Relaxed structures from a DFT study of Hf(OiPr)4 adsorbed on Si(100)-(2×1), with one H on each dimer atom

They can include metastable forms and reference structures, such as a clean host or a free molecule. Learned potentials proposed many of the starting structures, and made any amorphous part.

A slab (C12H76HfO4Si112), relaxed in r2SCAN+rVV10 with the first 64 atoms held:
205
Lattice="15.3747 0 0 0 15.3747 0 0 0 34" pbc="T T F"
H 1.139 0 5.006
H 2.704 0 5.006
H 4.983 0 5.006
H 6.548 0 5.006
H 8.827 0 5.006
H 10.392 0 5.006
H 12.671 0 5.006
H 14.235 0 5.006
H 1.137 3.844 5
H 2.707 3.844 5
H 4.98 3.844 5
H 6.551 3.844 5
H 8.824 3.844 5
H 10.395 3.844 5
H 12.668 3.844 5
H 14.238 3.844 5
H 1.139 7.687 5.006
H 2.704 7.687 5.006
H 4.983 7.687 5.006
H 6.548 7.687 5.006
H 8.827 7.687 5.006
H 10.392 7.687 5.006
H 12.671 7.687 5.006
H 14.235 7.687 5.006
H 1.137 11.531 5
H 2.707 11.531 5
H 4.98 11.531 5
H 6.551 11.531 5
H 8.824 11.531 5
H 10.395 11.531 5
H 12.668 11.531 5
H 14.238 11.531 5
Si 0 0 5.928
Si 3.844 0 5.928
Si 7.687 0 5.928
Si 11.531 0 5.928
Si 0 3.844 5.928
Si 3.844 3.844 5.928
Si 7.687 3.844 5.928
Si 11.531 3.844 5.928
Si 0 7.687 5.928
Si 3.844 7.687 5.928
Si 7.687 7.687 5.928
Si 11.531 7.687 5.928
Si 0 11.531 5.928
Si 3.844 11.531 5.928
Si 7.687 11.531 5.928
Si 11.531 11.531 5.928
Si 0 1.922 7.287
Si 3.844 1.922 7.287
Si 7.687 1.922 7.287
Si 11.531 1.922 7.287
Si 0 5.766 7.287
Si 3.844 5.766 7.287
Si 7.687 5.766 7.287
Si 11.531 5.766 7.287
Si 0 9.609 7.287
Si 3.844 9.609 7.287
Si 7.687 9.609 7.287
Si 11.531 9.609 7.287
Si 0 13.453 7.287
Si 3.844 13.453 7.287
Si 7.687 13.453 7.287
Si 11.531 13.453 7.287
Si 9.607 1.947 8.649
Si 5.765 1.957 8.646
Si 13.453 1.957 8.644
Si 1.918 5.736 8.637
Si 5.765 5.731 8.644
Si 9.612 5.734 8.637
Si 13.453 5.734 8.644
Si 1.919 9.638 8.639
Si 5.765 9.642 8.648
Si 9.613 9.634 8.636
Si 13.453 9.645 8.646
Si 1.924 13.431 8.65
Si 5.765 13.417 8.644
Si 9.608 13.428 8.647
Si 13.453 13.422 8.645
Si 1.925 1.947 8.651
Si 13.453 0.003 9.919
Si 1.921 7.687 9.917
Si 5.765 7.685 9.92
Si 9.611 7.684 9.916
Si 13.452 7.689 9.918
Si 5.764 15.372 9.915
Si 9.588 15.373 9.946
Si 1.948 0 9.953
Si 5.765 3.847 10.087
Si 9.615 3.849 10.071
Si 13.451 3.846 10.086
Si 1.913 3.851 10.07
Si 1.91 11.527 10.068
Si 5.766 11.532 10.09
Si 9.626 11.523 10.062
Si 13.454 11.535 10.09
Si 0.003 0.007 11.236
Si 11.528 0.004 11.237
Si 0 7.69 11.234
Si 3.841 7.683 11.236
Si 7.69 7.68 11.232
Si 11.53 7.688 11.234
Si 3.886 0.014 11.283
Si 7.65 0.012 11.268
Si -0.001 3.846 11.483
Si 3.823 3.845 11.466
Si 7.705 3.837 11.468
Si 11.529 3.843 11.484
Si 0.003 11.536 11.49
Si 3.819 11.53 11.469
Si 7.719 11.521 11.458
Si 11.53 11.535 11.49
Si -0.001 1.819 12.73
Si 3.87 1.849 12.737
Si 7.654 1.833 12.732
Si 11.523 1.816 12.731
Si -0.001 5.876 12.725
Si 3.839 5.864 12.723
Si 7.691 5.86 12.718
Si 11.53 5.873 12.726
Si 0 9.503 12.728
Si 3.839 9.503 12.721
Si 7.693 9.5 12.717
Si 11.53 9.501 12.728
Si 7.733 13.545 12.712
Si 0.002 13.572 12.73
Si 3.816 13.551 12.739
Si 11.531 13.569 12.733
Si 1.933 1.231 13.94
Si 9.589 1.226 13.942
Si 13.449 1.212 13.947
Si 1.921 6.482 13.945
Si 5.767 6.472 13.93
Si 9.606 6.478 13.944
Si 13.452 6.484 13.944
Si 1.923 8.89 13.946
Si 5.766 8.877 13.925
Si 9.607 8.887 13.944
Si 13.452 8.892 13.946
Si 5.787 13.202 13.969
Si 1.909 14.193 13.969
Si 9.62 14.186 13.969
Si 13.454 14.178 13.95
Si 5.763 1.752 14.124
H 5.777 11.71 14.05
H 5.801 3.185 14.597
H 13.451 1.744 15.344
H 1.922 1.767 15.335
H 9.6 1.777 15.33
H 1.912 5.95 15.341
H 9.606 5.945 15.34
H 5.772 5.966 15.335
H 13.454 5.95 15.34
H 1.925 9.427 15.341
H 5.768 9.387 15.331
H 9.602 9.425 15.339
H 13.452 9.426 15.341
H 9.608 13.621 15.35
H 13.456 13.643 15.345
H 1.896 13.646 15.357
O 5.848 13.638 15.625
H 3.963 11.694 15.653
H 3.79 3.736 16.017
H 6.408 11.68 16.004
C 5.803 12.429 16.523
Hf 5.785 0.403 16.583
C 4.373 11.958 16.631
H 6.138 4.056 16.719
H 10.229 0.083 17.027
C 4.023 4.006 17.049
H 3.758 12.74 17.075
O 7.588 0.139 17.232
H 1.623 0.2 17.224
O 5.562 2.179 17.224
H 3.917 5.088 17.151
H 4.332 11.064 17.257
C 5.432 3.569 17.407
O 4.206 15.087 17.502
H 3.296 3.521 17.706
H 7.466 13.087 17.728
H 8.627 1.772 17.891
C 6.451 12.717 17.854
C 9.84 0.009 18.043
H 1.812 14.049 18.1
C 8.498 0.711 18.155
C 1.909 15.134 18.18
H 9.735 14.326 18.294
H 6.485 11.778 18.411
H 5.875 13.434 18.44
C 3.336 0.138 18.535
H 3.407 1.233 18.613
H 10.566 0.457 18.725
C 5.806 3.926 18.835
H 1.215 0.112 18.947
H 5.742 5.005 18.988
H 6.825 3.605 19.057
H 5.126 3.435 19.535
C 7.928 0.621 19.562
H 6.962 1.128 19.613
H 3.712 13.81 19.805
H 7.79 14.949 19.843
C 3.771 14.9 19.857
H 4.801 15.18 20.091
H 8.599 1.087 20.286
H 3.13 15.241 20.672

The free adsorbate (C12H28HfO4), relaxed in r2SCAN+rVV10:
45
C12H28HfO4
Hf -0.004 0.663 -0.57
C -3.732 1.099 -2.138
C -2.989 1.853 -1.048
C -3.509 1.512 0.339
O -1.616 1.563 -1.13
H -4.795 1.347 -2.13
H -3.625 0.023 -1.981
H -3.323 1.347 -3.118
H -3.111 2.933 -1.218
H -3.406 0.438 0.519
H -4.563 1.778 0.442
H -2.939 2.046 1.101
C 0.735 -3.309 -0.18
C -0.247 -2.597 -1.097
C -1.688 -2.978 -0.798
O -0.089 -1.208 -0.967
H 1.756 -2.995 -0.4
H 0.67 -4.391 -0.303
H 0.514 -3.064 0.861
H -0.017 -2.864 -2.138
H -2.367 -2.444 -1.463
H -1.934 -2.713 0.233
H -1.845 -4.05 -0.928
C -0.661 -0.41 3.155
C 0.437 0.526 2.677
C 1.82 -0.081 2.846
O 0.225 0.848 1.325
H -0.623 -1.344 2.588
H -1.641 0.045 3.006
H -0.543 -0.644 4.215
H 0.385 1.46 3.253
H 1.89 -1.01 2.274
H 2.585 0.607 2.482
H 2.026 -0.303 3.895
C 3.552 0.233 -1.389
C 2.885 1.572 -1.669
C 3.422 2.674 -0.771
O 1.493 1.461 -1.496
H 3.127 -0.544 -2.026
H 3.39 -0.05 -0.344
H 4.628 0.281 -1.568
H 3.068 1.846 -2.717
H 2.917 3.616 -0.985
H 4.496 2.812 -0.918
H 3.244 2.418 0.276
